Relaxed structures: I4/mmm Pt2Si(112) on F-43m GaAs(110)

1 cell of Pt2Si(112) on 1 of GaAs(110), with [11-1] along [1-10]; the film is strained by +1.5% and −2.0% in the plane and +0.5% along its normal. The learned potential PET-MAD placed the film on the substrate, for up to three pairs of terminations. DFT then relaxed up to 6 Å on each side of the interface, with the rest of the substrate held and the rest of the film rigid, and the same atoms of each slab alone.

The interface (12 As, 12 Ga, 12 Pt and 6 Si atoms), relaxed in r2SCAN+rVV10:
42
Lattice="3.9949 0 0 0 5.6497 0 0 0 48" pbc="T T F"
As 3.987 1.229 6.768
Ga 1.99 2.421 7.437
Ga 3.994 0.015 8.921
As 1.995 4.246 9.021
As 3.994 1.387 10.987
Ga 1.997 2.811 11.019
Ga 0 0 13
As 1.998 4.237 13
As 0 1.412 14.998
Ga 1.998 2.825 14.998
Ga 0 0 16.995
As 1.998 4.237 16.995
As 0 1.412 18.993
Ga 1.998 2.825 18.993
Ga 0 0 20.99
As 1.998 4.237 20.99
As 0 1.412 22.988
Ga 1.998 2.825 22.988
As 2.014 4.237 24.98
Ga 0.018 5.642 24.986
Ga 2.002 2.785 26.942
As 0.008 1.411 26.985
As 2.105 4.212 28.924
Ga 0.12 5.61 28.939
Pt 1.513 0.344 31.109
Si 3.538 1.73 31.135
Pt 1.551 3.111 31.068
Pt 3.509 0.259 33.136
Si 1.538 4.501 33.071
Pt 3.556 3.094 33.154
Pt 1.522 0.252 35.142
Si 3.531 1.664 35.145
Pt 1.545 3.089 35.142
Pt 3.529 0.262 37.155
Pt 3.53 3.075 37.155
Si 1.53 4.494 37.165
Pt 1.549 0.26 39.148
Si 3.544 1.671 39.238
Pt 1.549 3.079 39.151
Pt 3.551 0.22 41.127
Pt 3.55 3.116 41.131
Si 1.553 4.496 41.235

The strained slab of I4/mmm Pt2Si(112) alone (12 Pt and 6 Si atoms), relaxed in r2SCAN+rVV10:
18
Lattice="3.9949 0 0 0 5.6497 0 0 0 24" pbc="T T F"
Si 3.582 1.676 6.903
Pt 1.585 0.326 7.045
Pt 1.585 3.025 7.045
Si 1.585 4.5 8.94
Pt 3.583 0.259 8.998
Pt 3.583 3.092 8.998
Pt 1.586 0.256 10.994
Si 3.584 1.675 10.976
Pt 1.586 3.094 10.994
Pt 3.584 0.269 13.004
Pt 3.585 3.081 13.004
Si 1.584 4.5 13.014
Pt 1.603 0.266 14.997
Pt 1.604 3.086 15
Si 3.599 1.677 15.087
Pt 3.606 0.227 16.976
Pt 3.605 3.123 16.98
Si 1.608 4.502 17.084
